Relaxed crystal structures

ScPS4 (P-1), relaxed in r2SCAN+rVV10:
{"group": "P-1", "cell": {"a": 6.823, "b": 6.653, "c": 6.168, "alpha": 89.34, "beta": 99.38, "gamma": 89.16}, "sites": [["Sc", "2i", 0.8559, 0.1212, 0.2217], ["P", "2i", 0.2196, 0.7894, 0.2943], ["S", "2i", 0.2259, 0.0753, 0.4283], ["S", "2i", 0.9454, 0.7601, 0.0931], ["S", "2i", 0.2565, 0.5973, 0.5522], ["S", "2i", 0.4176, 0.7584, 0.087]]}

ScZrPS6 (C2/c), relaxed in r2SCAN+rVV10:
{"group": "C2/c", "cell": {"a": 8.249, "b": 24.074, "c": 5.836, "beta": 131.31}, "sites": [["Sc", "4e", 0, 0.1254, 0.25], ["Zr", "4e", 0, 0.2802, 0.25], ["P", "4e", 0, 0.4138, 0.25], ["S", "8f", 0.1653, 0.3638, 0.1668], ["S", "8f", 0.1773, 0.2075, 0.1811], ["S", "8f", 0.2399, 0.4536, 0.6377]]}

Sc2ZrSiP2S12 (P-1), relaxed in r2SCAN+rVV10:
{"group": "P-1", "cell": {"a": 6.473, "b": 6.696, "c": 18.718, "alpha": 89.19, "beta": 99.52, "gamma": 94.77}, "sites": [["Zr", "2i", 0.8006, 0.0567, 0.0654], ["Sc", "2i", 0.8032, 0.0594, 0.4025], ["Sc", "2i", 0.8106, 0.0816, 0.7364], ["Si", "2i", 0.2319, 0.802, 0.1067], ["P", "2i", 0.2304, 0.8082, 0.4368], ["P", "2i", 0.2385, 0.8224, 0.7689], ["S", "2i", 0.2008, 0.1001, 0.1382], ["S", "2i", 0.2155, 0.0999, 0.4675], ["S", "2i", 0.228, 0.1111, 0.8045], ["S", "2i", 0.9665, 0.7422, 0.0221], ["S", "2i", 0.9639, 0.7381, 0.3614], ["S", "2i", 0.9736, 0.7563, 0.6942], ["S", "2i", 0.2558, 0.6184, 0.1962], ["S", "2i", 0.2599, 0.6367, 0.5261], ["S", "2i", 0.2742, 0.6494, 0.8594], ["S", "2i", 0.4647, 0.7862, 0.0373], ["S", "2i", 0.4572, 0.7807, 0.3741], ["S", "2i", 0.4648, 0.7987, 0.7063]]}

Sc2ZrSiP2S12 (P-1), relaxed in r2SCAN+rVV10:
{"group": "P-1", "cell": {"a": 8.357, "b": 6.445, "c": 18.501, "alpha": 66.45, "beta": 105.68, "gamma": 89.34}, "sites": [["Zr", "2i", 0.8566, 0.1091, 0.0494], ["Sc", "2i", 0.8504, 0.096, 0.3861], ["Sc", "2i", 0.8483, 0.1065, 0.7167], ["Si", "2i", 0.2273, 0.813, 0.1409], ["P", "2i", 0.2328, 0.8307, 0.469], ["P", "2i", 0.2377, 0.8432, 0.7986], ["S", "2i", 0.157, 0.1477, 0.1322], ["S", "2i", 0.1547, 0.148, 0.4623], ["S", "2i", 0.1567, 0.1501, 0.7988], ["S", "2i", 1.0044, 0.7245, 0.0711], ["S", "2i", 0.0265, 0.7212, 0.4086], ["S", "2i", 0.0346, 0.7261, 0.7417], ["S", "2i", 0.2987, 0.5908, 0.2646], ["S", "2i", 0.3155, 0.6192, 0.5902], ["S", "2i", 0.3267, 0.6336, 0.9212], ["S", "2i", 0.3906, 0.8343, 0.0703], ["S", "2i", 0.3984, 0.8601, 0.4053], ["S", "2i", 0.401, 0.8825, 0.7337]]}

ZrPS4Cl (P-1), relaxed in r2SCAN+rVV10:
{"group": "P-1", "cell": {"a": 9.339, "b": 6.94, "c": 6.18, "alpha": 81.84, "beta": 69.73, "gamma": 63.39}, "sites": [["Zr", "2i", 0.8349, 0.0004, 0.3148], ["P", "2i", 0.2683, 0.859, 0.1416], ["S", "2i", 0.0769, 0.149, 0.2981], ["S", "2i", 0.1381, 0.7265, 0.0492], ["S", "2i", 0.3822, 0.7051, 0.3804], ["S", "2i", 0.4282, 0.8768, 0.8334], ["Cl", "2i", 0.7945, 0.6776, 0.3731]]}

ScZr2SiP2S12Cl (P-1), relaxed in r2SCAN+rVV10:
{"group": "P-1", "cell": {"a": 20.99, "b": 6.661, "c": 6.227, "alpha": 89.07, "beta": 90.1, "gamma": 93.96}, "sites": [["Zr", "2i", 0.0594, 0.9254, 0.7612], ["Zr", "2i", 0.3714, 0.9317, 0.5921], ["Sc", "2i", 0.2463, 0.0562, 0.0576], ["Si", "2i", 0.0708, 0.8071, 0.2732], ["P", "2i", 0.232, 0.1788, 0.5474], ["P", "2i", 0.3778, 0.7849, 0.084], ["S", "2i", 0.0636, 0.1079, 0.3807], ["S", "2i", 0.9885, 0.7456, 0.0772], ["S", "2i", 0.0811, 0.6264, 0.5456], ["S", "2i", 0.1418, 0.7894, 0.0357], ["S", "2i", 0.2426, 0.8894, 0.4504], ["S", "2i", 0.3117, 0.2497, 0.7306], ["S", "2i", 0.2216, 0.3547, 0.2873], ["S", "2i", 0.1631, 0.2015, 0.78], ["S", "2i", 0.3752, 0.0791, 0.1865], ["S", "2i", 0.2954, 0.7412, 0.8997], ["S", "2i", 0.3825, 0.6179, 0.3571], ["S", "2i", 0.4442, 0.7367, 0.8621], ["Cl", "2i", 0.4564, 0.1865, 0.6302]]}

Sc2ZrSiP2S12 (P-1), relaxed in r2SCAN+rVV10:
{"group": "P-1", "cell": {"a": 19.404, "b": 6.685, "c": 6.242, "alpha": 88.89, "beta": 99.32, "gamma": 94.65}, "sites": [["Zr", "2i", 0.935, 0.0738, 0.2067], ["Sc", "2i", 0.2676, 0.0555, 0.1963], ["Sc", "2i", 0.601, 0.0692, 0.2095], ["Si", "2i", 0.0768, 0.8067, 0.3116], ["P", "2i", 0.4119, 0.8067, 0.306], ["P", "2i", 0.7451, 0.8198, 0.3203], ["S", "2i", 0.0703, 0.1067, 0.4148], ["S", "2i", 0.4058, 0.0966, 0.4009], ["S", "2i", 0.7388, 0.1098, 0.4125], ["S", "2i", 0.9865, 0.7464, 0.0703], ["S", "2i", 0.3243, 0.739, 0.0772], ["S", "2i", 0.658, 0.7512, 0.09], ["S", "2i", 0.0869, 0.6271, 0.5896], ["S", "2i", 0.421, 0.6306, 0.5717], ["S", "2i", 0.7552, 0.6438, 0.5855], ["S", "2i", 0.1543, 0.7872, 0.1117], ["S", "2i", 0.4881, 0.7844, 0.1165], ["S", "2i", 0.8211, 0.794, 0.1275]]}

Sc3Zr5Si3P5S32Cl2 (P1), relaxed in r2SCAN+rVV10:
{"group": "P1", "cell": {"a": 27.425, "b": 6.669, "c": 6.236, "alpha": 89.09, "beta": 92.38, "gamma": 94.28}, "sites": [["Zr", "1a", 0.9544, 0.074, 0.2305], ["Zr", "1a", 0.7153, 0.0604, 0.3598], ["Zr", "1a", 0.0457, 0.9292, 0.7708], ["Zr", "1a", 0.1862, 0.0523, 0.0925], ["Zr", "1a", 0.5176, 0.9284, 0.5093], ["Sc", "1a", 0.811, 0.9378, 0.9105], ["Sc", "1a", 0.277, 0.9157, 0.6345], ["Sc", "1a", 0.4228, 0.0568, 0.9612], ["Si", "1a", 0.9452, 0.1911, 0.717], ["Si", "1a", 0.0542, 0.807, 0.2855], ["Si", "1a", 0.1789, 0.1704, 0.5791], ["P", "1a", 0.8222, 0.8165, 0.4229], ["P", "1a", 0.7104, 0.2067, 0.8671], ["P", "1a", 0.2885, 0.7926, 0.1464], ["P", "1a", 0.4114, 0.1755, 0.4503], ["P", "1a", 0.5221, 0.7817, 1.002], ["S", "1a", 0.9516, 0.8918, 0.6102], ["S", "1a", 0.0081, 0.2553, 0.9242], ["S", "1a", 0.9375, 0.3714, 0.4434], ["S", "1a", 0.8909, 0.2059, 0.9453], ["S", "1a", 0.8138, 0.105, 0.5187], ["S", "1a", 0.7611, 0.7436, 0.2296], ["S", "1a", 0.8304, 0.6411, 0.6839], ["S", "1a", 0.8749, 0.7962, 0.1994], ["S", "1a", 0.7123, 0.9129, 0.7647], ["S", "1a", 0.7735, 0.2516, 0.0625], ["S", "1a", 0.707, 0.3736, 0.5937], ["S", "1a", 0.6595, 0.2538, 0.0797], ["S", "1a", 0.0495, 0.1085, 0.3878], ["S", "1a", 0.9915, 0.7463, 0.0758], ["S", "1a", 0.0611, 0.6272, 0.5588], ["S", "1a", 0.1082, 0.7817, 0.0537], ["S", "1a", 0.1832, 0.8711, 0.4755], ["S", "1a", 0.2408, 0.2338, 0.7904], ["S", "1a", 0.1731, 0.3531, 0.3061], ["S", "1a", 0.1241, 0.1982, 0.8076], ["S", "1a", 0.2824, 0.0835, 0.2455], ["S", "1a", 0.2263, 0.724, 0.9549], ["S", "1a", 0.2973, 0.6185, 0.4078], ["S", "1a", 0.3408, 0.776, 0.9246], ["S", "1a", 0.4197, 0.8874, 0.3501], ["S", "1a", 0.473, 0.2468, 0.6409], ["S", "1a", 0.4033, 0.3512, 0.1886], ["S", "1a", 0.3587, 0.1919, 0.6707], ["S", "1a", 0.5211, 0.0761, 0.1041], ["S", "1a", 0.4587, 0.7394, 0.8073], ["S", "1a", 0.5258, 0.6152, 0.2754], ["S", "1a", 0.5726, 0.7318, 0.7888], ["Cl", "1a", 0.6501, 0.8046, 0.3107], ["Cl", "1a", 0.5837, 0.1806, 0.5569]]}

Sc3Zr3Si2P4S24Cl (P1), relaxed in r2SCAN+rVV10:
{"group": "P1", "cell": {"a": 20.556, "b": 6.665, "c": 6.229, "alpha": 88.91, "beta": 90.09, "gamma": 90.59}, "sites": [["Zr", "1a", 0.0605, 0.9172, 0.7595], ["Zr", "1a", 0.9398, 0.0921, 0.2368], ["Zr", "1a", 0.3781, 0.8611, 0.5918], ["Sc", "1a", 0.2507, 0.0083, 0.0561], ["Sc", "1a", 0.752, 1.0098, 0.9256], ["Sc", "1a", 0.6411, 0.1945, 0.4081], ["Si", "1a", 0.0723, 0.7966, 0.2722], ["Si", "1a", 0.9303, 0.2174, 0.7255], ["P", "1a", 0.2374, 0.1349, 0.5457], ["P", "1a", 0.7633, 0.8821, 0.4362], ["P", "1a", 0.3855, 0.7176, 0.0838], ["P", "1a", 0.6148, 0.2681, 0.9065], ["S", "1a", 0.0655, 0.098, 0.3795], ["S", "1a", 0.9884, 0.7527, 0.0762], ["S", "1a", 0.0831, 0.6144, 0.5451], ["S", "1a", 0.1445, 0.7642, 0.0342], ["S", "1a", 0.2471, 0.8426, 0.451], ["S", "1a", 0.3187, 0.1901, 0.7292], ["S", "1a", 0.2275, 0.3126, 0.2849], ["S", "1a", 0.1673, 0.1724, 0.777], ["S", "1a", 0.3803, 0.0113, 0.1848], ["S", "1a", 0.3015, 0.6826, 0.9019], ["S", "1a", 0.3947, 0.5509, 0.3579], ["S", "1a", 0.4537, 0.6612, 0.8642], ["S", "1a", 0.9345, 0.914, 0.6191], ["S", "1a", 0.0143, 0.2556, 0.9233], ["S", "1a", 0.9233, 0.3996, 0.4513], ["S", "1a", 0.8586, 0.2563, 0.9639], ["S", "1a", 0.7658, 0.1764, 0.533], ["S", "1a", 0.6798, 0.8452, 0.2569], ["S", "1a", 0.7719, 0.7017, 0.6953], ["S", "1a", 0.8331, 0.8325, 0.2053], ["S", "1a", 0.6287, 0.9899, 0.7736], ["S", "1a", 0.701, 0.3422, 0.0629], ["S", "1a", 0.5989, 0.4605, 0.6575], ["S", "1a", 0.548, 0.2523, 0.1436], ["Cl", "1a", 0.4679, 0.0914, 0.6111]]}

Sc3Zr3Si2P4S24Cl (P1), relaxed in r2SCAN:
{"group": "P1", "cell": {"a": 20.998, "b": 6.948, "c": 6.256, "alpha": 88.86, "beta": 90.3, "gamma": 89.52}, "sites": [["Zr", "1a", 0.0605, 0.9172, 0.7595], ["Zr", "1a", 0.9416, 0.0893, 0.2353], ["Zr", "1a", 0.3748, 0.8553, 0.5918], ["Sc", "1a", 0.2492, -0.0007, 0.0545], ["Sc", "1a", 0.7553, 0.0113, 0.9262], ["Sc", "1a", 0.6449, 0.1858, 0.4071], ["Si", "1a", 0.0725, 0.8031, 0.2733], ["Si", "1a", 0.9313, 0.2074, 0.7229], ["P", "1a", 0.2354, 0.1203, 0.543], ["P", "1a", 0.7676, 0.8902, 0.4377], ["P", "1a", 0.3818, 0.7155, 0.0841], ["P", "1a", 0.6176, 0.2531, 0.9055], ["S", "1a", 0.0644, 0.092, 0.3807], ["S", "1a", 0.9907, 0.7608, 0.0767], ["S", "1a", 0.0831, 0.6267, 0.5452], ["S", "1a", 0.1435, 0.7738, 0.0376], ["S", "1a", 0.2468, 0.8406, 0.4482], ["S", "1a", 0.3146, 0.1736, 0.7272], ["S", "1a", 0.2252, 0.2911, 0.283], ["S", "1a", 0.1666, 0.1544, 0.7727], ["S", "1a", 0.3764, -0.0027, 0.1842], ["S", "1a", 0.2999, 0.6843, 0.9008], ["S", "1a", 0.3905, 0.5563, 0.3583], ["S", "1a", 0.4487, 0.6592, 0.8665], ["S", "1a", 0.9373, 0.9169, 0.6162], ["S", "1a", 0.0134, 0.2446, 0.9206], ["S", "1a", 0.9238, 0.3833, 0.4497], ["S", "1a", 0.8607, 0.2425, 0.9593], ["S", "1a", 0.7669, 0.1723, 0.5347], ["S", "1a", 0.6867, 0.8512, 0.2567], ["S", "1a", 0.7768, 0.7171, 0.6962], ["S", "1a", 0.8363, 0.8462, 0.2086], ["S", "1a", 0.634, 0.988, 0.7713], ["S", "1a", 0.7015, 0.3296, 0.0604], ["S", "1a", 0.5989, 0.4356, 0.6573], ["S", "1a", 0.553, 0.235, 0.1427], ["Cl", "1a", 0.4629, 0.0699, 0.6104]]}

Sc3Zr3Si2P4S24Cl (P1), relaxed in r2SCAN+rVV10:
{"group": "P1", "cell": {"a": 19.482, "b": 9.633, "c": 6.231, "alpha": 83.46, "beta": 86.12, "gamma": 127.78}, "sites": [["Zr", "1a", 0.0355, 0.9132, 0.7685], ["Zr", "1a", 0.9643, 0.0866, 0.2344], ["Zr", "1a", 0.3354, 0.811, 0.5562], ["Sc", "1a", 0.2555, 0.9711, 0.0116], ["Sc", "1a", 0.7477, 0.033, 0.9821], ["Sc", "1a", 0.6768, 0.1991, 0.4408], ["Si", "1a", 0.013, 0.805, 0.3036], ["Si", "1a", 0.9912, 0.2, 0.7002], ["P", "1a", 0.2803, 0.0861, 0.4785], ["P", "1a", 0.723, 0.9173, 0.5174], ["P", "1a", 0.3029, 0.6835, 0.075], ["P", "1a", 0.6956, 0.3067, 0.9228], ["S", "1a", 0.0937, 0.0748, 0.3529], ["S", "1a", 0.9154, 0.7776, 0.1327], ["S", "1a", 0.9702, 0.6394, 0.6096], ["S", "1a", 0.0781, 0.7692, 0.0575], ["S", "1a", 0.2034, 0.8227, 0.4412], ["S", "1a", 0.3782, 0.1222, 0.6353], ["S", "1a", 0.3237, 0.2461, 0.1841], ["S", "1a", 0.2194, 0.1288, 0.7139], ["S", "1a", 0.3858, 0.9456, 0.1181], ["S", "1a", 0.2097, 0.6703, 0.9139], ["S", "1a", 0.2631, 0.5343, 0.3816], ["S", "1a", 0.3519, 0.6164, 0.8528], ["S", "1a", 0.9079, 0.9291, 0.6532], ["S", "1a", 0.0878, 0.2223, 0.8723], ["S", "1a", 0.0362, 0.3645, 0.3915], ["S", "1a", 0.9292, 0.2424, 0.9446], ["S", "1a", 0.8051, 0.1794, 0.5546], ["S", "1a", 0.6268, 0.8847, 0.3562], ["S", "1a", 0.6789, 0.7552, 0.8105], ["S", "1a", 0.7836, 0.8718, 0.2808], ["S", "1a", 0.6194, 0.046, 0.8719], ["S", "1a", 0.7946, 0.3346, 0.0717], ["S", "1a", 0.7357, 0.4637, 0.6235], ["S", "1a", 0.6371, 0.35, 0.1518], ["Cl", "1a", 0.4943, 0.9921, 0.5202]]}
